Relaxed surfaces of AgCuZnGeTe4 (I-4)

Miller indices refer to the conventional cell with roughly a = 6.2 Å, c = 12.3 Å. A slab's termination, or an adsorbate's site, needn't be the most stable one. Unless it was free, the lattice is the bulk crystal's, which may come from another functional.

A (110) slab (3 Ag, 3 Cu, 3 Ge, 12 Te and 3 Zn atoms), relaxed in r2SCAN+rVV10 with the first 8 atoms held:
24
Lattice="7.4719 0 0 -2.4953 7.0429 0 0 0 25.3131" pbc="T T F"
Te -1.275 6.155 11.512
Zn 3.736 0 11.625
Ge -1.248 3.521 11.625
Te 3.732 2.668 11.737
Ag 0 0 13.78
Te 0.077 2.723 13.76
Cu 2.488 3.521 13.78
Te 2.435 6.061 13.801
Te 3.606 2.531 6.986
Ge 1.248 6.887 7.179
Te -1.386 6.25 7.303
Zn 5.707 3.731 7.888
Ag 2.602 3.492 9.35
Te -0.039 2.536 9.503
Te 2.492 6.243 9.471
Cu 4.92 7.003 9.456
Te 3.746 2.629 15.807
Te -1.227 6.152 16.048
Ge 1.258 7.04 15.952
Zn -1.158 3.438 16.053
Cu 7.187 0.405 17.501
Ag 1.993 3.665 17.568
Te 2.507 6.315 18.085
Te -0.366 2.712 18.383

A (110) slab (6 Ag, 6 Cu, 6 Ge, 24 Te and 6 Zn atoms), relaxed in r2SCAN+rVV10 with the first 24 atoms held:
48
Lattice="7.4719 0 0 -2.4812 14.0858 0 0 0 27.3356" pbc="T T F"
Te 1.251 6.189 11.512
Te 3.747 13.232 11.512
Ge 3.736 0 11.625
Zn 1.248 3.521 11.625
Ge -1.241 7.043 11.625
Zn 3.743 10.564 11.625
Te 3.763 2.634 11.737
Te -1.213 9.677 11.737
Ag 0 0 13.78
Te -0.077 2.723 13.801
Cu 4.984 3.521 13.78
Te 5.037 6.061 13.76
Ag 2.495 7.043 13.78
Te 2.418 9.766 13.801
Cu 0.007 10.564 13.78
Te 0.06 13.104 13.76
Te 3.74 2.668 15.824
Te -1.237 9.711 15.824
Zn 3.736 0 15.936
Ge 1.248 3.521 15.936
Zn -1.241 7.043 15.936
Ge 3.743 10.564 15.936
Te 1.275 6.155 16.049
Te 3.771 13.198 16.049
Te -0.961 9.847 6.942
Ge 3.86 10.262 6.919
Te 1.385 6.26 7.002
Te 3.858 12.997 7.133
Zn -0.743 7.473 7.807
Ge 2.155 4.308 8.603
Zn 1.982 12.156 8.591
Cu 2.33 6.954 9.305
Cu 4.803 13.986 9.3
Te 0.133 2.607 9.373
Te 4.942 6.413 9.426
Te 2.686 9.595 9.429
Ag -0.015 10.573 9.429
Te -0.106 13.43 9.492
Ag 5.155 3.712 9.67
Cu 0.607 0.071 17.45
Ag 5.475 3.884 17.567
Cu 1.486 7.727 18.033
Te 0.281 2.492 18.088
Ag 0.121 10.282 18.13
Te 0.203 13.046 18.1
Te 4.969 6.482 18.162
Te 2.874 9.773 18.253
Te -0.485 7.811 19.551

A (112) slab (3 Ag, 3 Cu, 3 Ge, 12 Te and 3 Zn atoms), relaxed in r2SCAN+rVV10 with the first 8 atoms held:
24
Lattice="7.4719 0 0 0 8.6237 0 0 0 22.4251" pbc="T T F"
Te 0.053 4.291 10.721
Te 3.74 2.043 10.85
Te 3.763 6.58 10.816
Te 7.395 0.021 10.906
Cu 4.984 0 11.704
Ge 1.248 2.156 11.704
Ag 4.984 4.312 11.704
Zn 1.248 6.468 11.704
Te 2.636 8.568 7.084
Te 2.448 4.348 7.245
Te 6.204 2.282 7.286
Te 6.217 6.333 7.315
Ag 0.059 0.02 8.113
Zn 3.74 2.152 8.159
Cu 0.02 4.284 8.15
Ge 3.738 6.454 8.173
Te 1.096 6.39 14.347
Te 5.121 8.537 14.294
Te 1.263 2.288 14.388
Te 4.948 4.475 14.52
Zn 6.162 2.236 14.581
Cu 2.502 4.406 14.676
Ag 2.515 8.585 14.743
Ge 6.293 6.535 15.748

A (211) slab (4 Ag, 4 Cu, 4 Ge, 16 Te and 4 Zn atoms), relaxed in r2SCAN+rVV10 with the first 12 atoms held:
32
Lattice="7.4719 0 0 0.007 11.4104 0 0 0 24.7323" pbc="T T F"
Cu 0.007 9.781 10.527
Te 5.068 10.512 10.848
Zn 6.231 5.706 11.192
Te 3.715 6.485 11.632
Ag 4.984 1.631 11.857
Te 2.442 2.548 12.209
Ge 3.743 8.966 12.523
Te 1.251 9.799 12.741
Cu 2.495 4.891 13.188
Te 0.084 5.622 13.509
Zn 1.248 0.816 13.854
Te 6.204 1.595 14.293
Te 3.683 8.342 7.24
Te 2.338 3.901 7.932
Ge 5.429 6.538 7.949
Cu 4.704 4.351 8.435
Te 1.024 0.029 8.806
Zn 3.288 10.191 8.986
Ag 2.584 6.459 9.055
Te 7.395 7.41 9.536
Ge 1.323 2.455 9.834
Te 6.255 3.277 10.086
Ag 0.073 8.155 14.607
Te 4.884 9.08 14.894
Ge 6.303 4.127 15.169
Cu 4.421 0.162 15.285
Te 3.763 4.726 15.441
Zn 3.249 7.239 15.827
Te 2.176 0.479 16.269
Ag 1.886 3.084 16.688
Te 1.048 7.519 17.13
Te 0.056 4.878 17.475

A (102) slab (5 Ag, 5 Cu, 5 Ge, 20 Te and 5 Zn atoms), relaxed in r2SCAN+rVV10 with the first 8 atoms held:
40
Lattice="6.0979 0 0 0 17.2535 0 0 0 23.1634" pbc="T T F"
Te 1.459 4.373 11.513
Ag 3.049 2.161 11.592
Ge 3.049 6.475 11.592
Te 1.619 8.689 11.558
Cu 3.049 10.788 11.592
Te 1.59 12.866 11.647
Zn 3.049 15.101 11.592
Te 1.43 17.224 11.65
Te 1.746 13.121 6.738
Te 1.325 4.277 6.966
Te 1.181 8.924 7.204
Te 1.379 17.239 7.336
Ag 2.388 6.586 7.846
Zn 2.559 2.291 7.926
Cu 2.658 15.143 7.883
Ge 2.415 11.027 7.995
Ag 0.403 12.884 9.134
Cu 0.212 4.358 9.248
Te 4.725 2.282 9.43
Te 4.586 6.317 9.437
Te 4.602 15.003 9.42
Zn 6.001 8.522 9.507
Te 4.506 10.88 9.499
Ge 6.009 17.238 9.476
Te 4.597 10.706 13.636
Zn 6.026 4.509 13.681
Ge 5.987 12.93 13.704
Te 4.633 15.19 13.737
Te 4.74 2.104 13.778
Te 4.511 6.642 13.769
Cu 0.116 17.205 13.854
Ag 0.45 8.663 14.091
Ge 2.575 2.258 15.104
Cu 2.553 6.565 15.33
Zn 2.569 10.621 15.329
Ag 2.466 15.078 15.329
Te 1.436 4.416 15.894
Te 1.171 12.788 15.944
Te 1.428 0.216 16.05
Te 1.676 8.565 16.509

A (121) slab (4 Ag, 4 Cu, 4 Ge, 16 Te and 4 Zn atoms), relaxed in r2SCAN+rVV10 with the first 13 atoms held:
32
Lattice="7.4719 0 0 -0.007 11.4104 0 0 0 24.6627" pbc="T T F"
Te 1.268 6.569 10.578
Zn 6.224 5.704 10.809
Te 0.046 10.681 11.084
Ag 4.977 9.779 11.475
Te 6.228 3.192 11.713
Ge 3.736 2.444 12.14
Te 4.899 7.266 12.523
Cu 2.488 6.519 12.805
Te 3.763 0.048 13.24
Zn 1.241 10.594 13.471
Te 2.541 4.16 13.746
Ag 0 3.259 14.136
Te 1.244 8.082 14.374
Te 7.198 9.655 7.304
Te 6.43 1.003 7.757
Cu 5.518 8.067 8.138
Te 5.541 5.606 8.295
Zn 4.148 0.654 8.898
Te 3.64 9.533 8.981
Ag 3.131 5.08 9.289
Ge 1.141 8.997 9.511
Te 2.454 2.416 9.821
Cu 7.426 1.588 10.055
Ge 6.187 7.349 14.814
Te 7.463 0.746 15.199
Zn 4.279 3.718 15.616
Cu 4.94 11.293 15.597
Te 6.427 5.045 16.043
Ag 2.783 9.034 16.335
Te 5.398 8.983 16.663
Ge 1.953 11.406 16.845
Te 3.915 1.69 17.183

A (103) slab (4 Ag, 4 Cu, 4 Ge, 16 Te and 4 Zn atoms), relaxed in r2SCAN+rVV10 with the first 12 atoms held:
32
Lattice="6.0979 0 0 -3.0489 10.9955 0 0 0 27.58" pbc="T T F"
Te 1.619 7.258 11.475
Cu 3.049 9.309 11.92
Te 4.638 0.341 12.381
Zn 0 2.544 12.766
Te 4.479 4.614 13.239
Ag 0 6.773 13.612
Te -1.59 8.957 13.968
Ge 3.049 0.007 14.458
Te 1.619 2.185 14.859
Cu 3.049 4.237 15.304
Te 1.59 6.264 15.765
Zn 3.049 8.466 16.15
Te 1.323 8.267 7.303
Te 4.823 1.495 7.681
Ge 2.501 10.176 8.388
Te 4.42 5.448 8.863
Cu -0.352 3.323 9.1
Zn -0.076 7.476 9.4
Te -1.551 9.797 9.907
Ag 3.39 0.899 9.951
Te 1.565 2.95 10.623
Ge 3.053 5.092 11.062
Te 1.575 10.674 16.547
Ag 0.462 1.672 17.324
Te 4.57 3.756 17.288
Ge -0.113 5.944 17.775
Te -1.326 8.283 18.205
Cu -0.276 10.636 18.188
Zn 2.515 3.344 18.918
Ag 2.881 7.046 19.503
Te 1.603 1.12 19.737
Te 1.046 5.276 20.025

A (101) slab (6 Ag, 6 Cu, 6 Ge, 24 Te and 6 Zn atoms), relaxed in r2SCAN+rVV10 with the first 22 atoms held:
48
Lattice="7.4719 0 0 -2.4953 11.1342 0 0 0 30.7647" pbc="T T F"
Te 3.763 3.431 12.039
Te -1.22 8.998 12.039
Zn 1.248 2.782 12.655
Zn 3.736 8.349 12.655
Te -0.077 4.973 13.414
Te 2.411 10.54 13.414
Cu 4.984 4.452 14.019
Cu 0 10.019 14.019
Te 1.251 1.007 14.65
Te 3.74 6.574 14.65
Ge 6.231 0.555 15.382
Ge 1.248 6.122 15.382
Te 5.037 2.83 15.972
Te 0.053 8.397 15.972
Ag 2.495 2.224 16.746
Ag 4.984 7.791 16.746
Te 1.275 4.543 17.494
Te 3.763 10.11 17.494
Zn 6.231 3.894 18.11
Zn 1.248 9.461 18.11
Te 2.418 0.518 18.868
Te 4.907 6.085 18.868
Te 4.817 9.69 7.808
Te 2.547 4.25 7.947
Te 0.968 10.941 8.855
Te -1.221 5.493 8.952
Cu 0.451 3.645 9.24
Cu 2.855 9.331 9.258
Zn 2.649 2.207 9.494
Ge -1.419 10.427 9.847
Ge 3.894 5.215 9.973
Te -0.031 1.645 10.641
Te 2.458 7.331 10.657
Ag 4.665 0.972 11.079
Ag -0.163 6.599 11.182
Cu 2.492 5.537 19.511
Cu 4.981 11.031 19.6
Te 1.154 7.672 20.042
Te 6.351 2.159 20.129
Ge 3.801 1.964 20.755
Ge -1.313 7.1 20.922
Te 4.712 9.261 21.478
Zn -0.688 10.721 21.506
Te 2.704 4.123 21.581
Ag 0.04 3.936 21.788
Ag 1.861 9.502 21.816
Te 3.581 0.611 23.014
Te -1.172 5.924 23.116

A (213) slab (5 Ag, 5 Cu, 5 Ge, 20 Te and 5 Zn atoms), relaxed in r2SCAN+rVV10 with the first 15 atoms held:
40
Lattice="7.4719 0 0 2.4883 13.4063 0 0 0 25.4201" pbc="T T F"
Cu 7.472 12.481 10.858
Te 7.525 3.473 11.038
Ge 1.248 1.155 11.425
Te 3.763 5.658 11.73
Ag 4.984 3.235 11.991
Te 7.395 7.626 12.359
Zn 1.248 5.316 12.557
Te 3.74 9.592 12.836
Cu 4.984 7.396 13.123
Te 7.525 11.794 13.303
Ge 8.72 9.476 13.69
Te 1.275 0.572 13.996
Ag 4.984 11.556 14.256
Te 4.907 2.54 14.624
Zn 6.231 0.23 14.822
Te 5.934 3.14 6.831
Te 2.286 4.788 7.743
Te 6.147 6.555 8.325
Ag 7.106 1.4 8.408
Zn 3.932 2.901 8.419
Cu 7.367 4.312 8.607
Te 2.577 8.736 8.673
Ge 3.678 6.45 9.212
Te 6.247 10.879 9.281
Ag 7.508 8.511 9.732
Te 2.436 12.731 10.051
Zn 3.925 10.351 10.244
Te 3.718 1.271 10.475
Te 1.186 4.412 15.05
Cu 2.522 2.223 15.504
Te 5.03 6.466 15.562
Ag 2.367 6.623 15.977
Zn 6.056 8.686 16.205
Te 8.629 9.017 16.3
Ge 6.307 4.14 16.364
Ge 6.057 12.957 16.74
Cu 2.246 11.159 16.933
Te 4.711 10.695 17.07
Te 6.589 0.052 17.454
Te 1.803 1.203 17.761

A (123) slab (5 Ag, 5 Cu, 5 Ge, 20 Te and 5 Zn atoms), relaxed in r2SCAN+rVV10 with the first 16 atoms held:
40
Lattice="7.4719 0 0 -2.4883 13.4063 0 0 0 25.9538" pbc="T T F"
Te 6.204 3.13 10.917
Ge -1.241 12.251 11.164
Te 2.572 1.115 11.373
Ag 2.495 10.171 11.73
Te 3.739 12.584 11.958
Zn -1.241 8.091 12.297
Te -0.046 10.449 12.673
Cu 2.495 6.01 12.863
Te 3.715 8.215 13.183
Ge 6.231 3.93 13.429
Te 0.084 6.2 13.638
Ag 2.495 1.85 13.996
Te 3.739 4.263 14.223
Zn 3.743 13.176 14.562
Te -0.046 2.128 14.938
Cu 0.007 11.096 15.128
Te 4.508 0.905 7.799
Ag 6.896 0.039 8.357
Ge 1.187 7.205 8.429
Zn 1.527 11.917 8.436
Te -1.165 11.653 8.612
Cu 4.995 9.557 8.93
Te 2.521 9.585 8.985
Te -1.142 7.625 9.698
Ag 5.023 5.319 9.942
Te 2.381 5.53 10.3
Cu 5.01 0.802 10.351
Zn 1.283 3.231 10.611
Te 1.254 13.359 15.493
Ge 3.757 9.123 15.675
Te 5.06 11.389 16.03
Ag -0.034 6.915 16.3
Te 1.295 9.345 16.493
Zn 3.868 5.124 16.736
Cu -0.029 3.274 17.14
Te 4.911 7.459 17.313
Te 1.518 5.136 17.951
Ge 3.891 1.04 18.071
Te 5.163 3.367 18.214
Te 1.644 2.315 18.782

A (114) slab (5 Ag, 5 Cu, 5 Ge, 20 Te and 5 Zn atoms), relaxed in r2SCAN+rVV10 with the first 16 atoms held:
40
Lattice="8.6237 0 0 4.3119 10.5643 0 0 0 25.7125" pbc="T T F"
Ge 6.468 7.047 11.015
Zn 10.78 7.047 11.015
Te 6.58 9.681 11.041
Te 10.667 9.715 11.017
Te 8.644 2.728 12.181
Cu 4.312 0.005 12.26
Ag 8.624 0.005 12.26
Te 4.291 2.544 12.311
Ge 2.156 3.527 13.505
Zn 6.468 3.527 13.505
Te 6.355 6.195 13.507
Te 10.892 6.161 13.531
Te 8.644 9.773 14.672
Cu 4.312 7.05 14.751
Ag 8.624 7.05 14.751
Te 4.291 9.589 14.802
Te 8.649 10.166 7.002
Te 4.232 9.921 7.08
Ag 8.534 7.777 8.008
Te 1.946 2.739 8.236
Cu 4.326 7.802 8.171
Ge 6.445 0.105 8.511
Zn 2.123 0.163 8.519
Te 6.568 2.675 8.466
Ag 4.169 3.201 9.663
Cu 8.648 3.354 9.724
Te 4.336 6.045 9.799
Te 8.601 5.943 9.857
Ge 6.468 0.033 16.007
Te 2.022 2.589 15.974
Te 6.537 2.678 16.02
Zn 6.469 10.428 16.103
Cu 8.627 3.847 16.68
Ag 4.239 3.835 16.769
Te 4.404 6.432 17.263
Te 8.525 6.195 17.428
Zn 10.726 7.487 17.791
Te 10.626 9.951 18.479
Te 6.642 9.872 18.587
Ge 6.438 7.263 18.964

A (110) slab (6 Ag, 6 Cu, 6 Ge, 24 Te and 6 Zn atoms), relaxed in r2SCAN+rVV10:
48
Lattice="8.6237 0 0 0 12.2044 0 0 0 27.377" pbc="T T F"
Te 2.295 7.816 7.199
Te 6.244 7.727 7.371
Ag 0.029 6.601 8.001
Cu 4.178 6.556 8.238
Te 4.182 4.147 8.936
Te 8.545 10.783 9.06
Ge 1.967 2.465 9.171
Zn 2.138 9.275 9.332
Ge 6.437 9.276 9.434
Te 4.33 10.864 9.411
Te 0.031 4.381 9.567
Zn 6.346 3.322 10.024
Ag 4.358 5.897 11.1
Te 2.087 7.566 11.433
Ag 0.072 12.083 11.429
Cu 8.609 6.091 11.518
Te 6.528 7.619 11.506
Te 2.267 1.48 11.636
Cu 4.246 12.09 11.624
Te 6.356 1.342 11.706
Te 4.374 4.581 13.623
Te 8.588 4.554 13.599
Ge 2.156 9.055 13.594
Zn 6.447 9.155 13.644
Zn 2.177 3.053 13.733
Ge 6.467 2.953 13.783
Te 0.035 10.656 13.778
Te 4.249 10.683 13.754
Te 2.268 7.444 15.671
Te 6.356 7.583 15.741
Cu 4.378 5.988 15.753
Te 2.095 1.517 15.871
Te 6.536 1.464 15.944
Ag 8.551 5.98 15.948
Cu 0.015 12.193 15.859
Ag 4.265 11.999 16.277
Zn 2.277 9.424 17.353
Te 8.592 10.483 17.81
Ge 2.187 3.174 17.943
Zn 6.485 3.173 18.045
Te 4.294 4.762 17.966
Ge 6.657 8.567 18.206
Te 0.078 4.681 18.317
Te 4.442 10.249 18.441
Cu 4.445 0.454 19.139
Ag 8.594 0.498 19.376
Te 2.379 1.625 20.006
Te 6.329 1.714 20.178
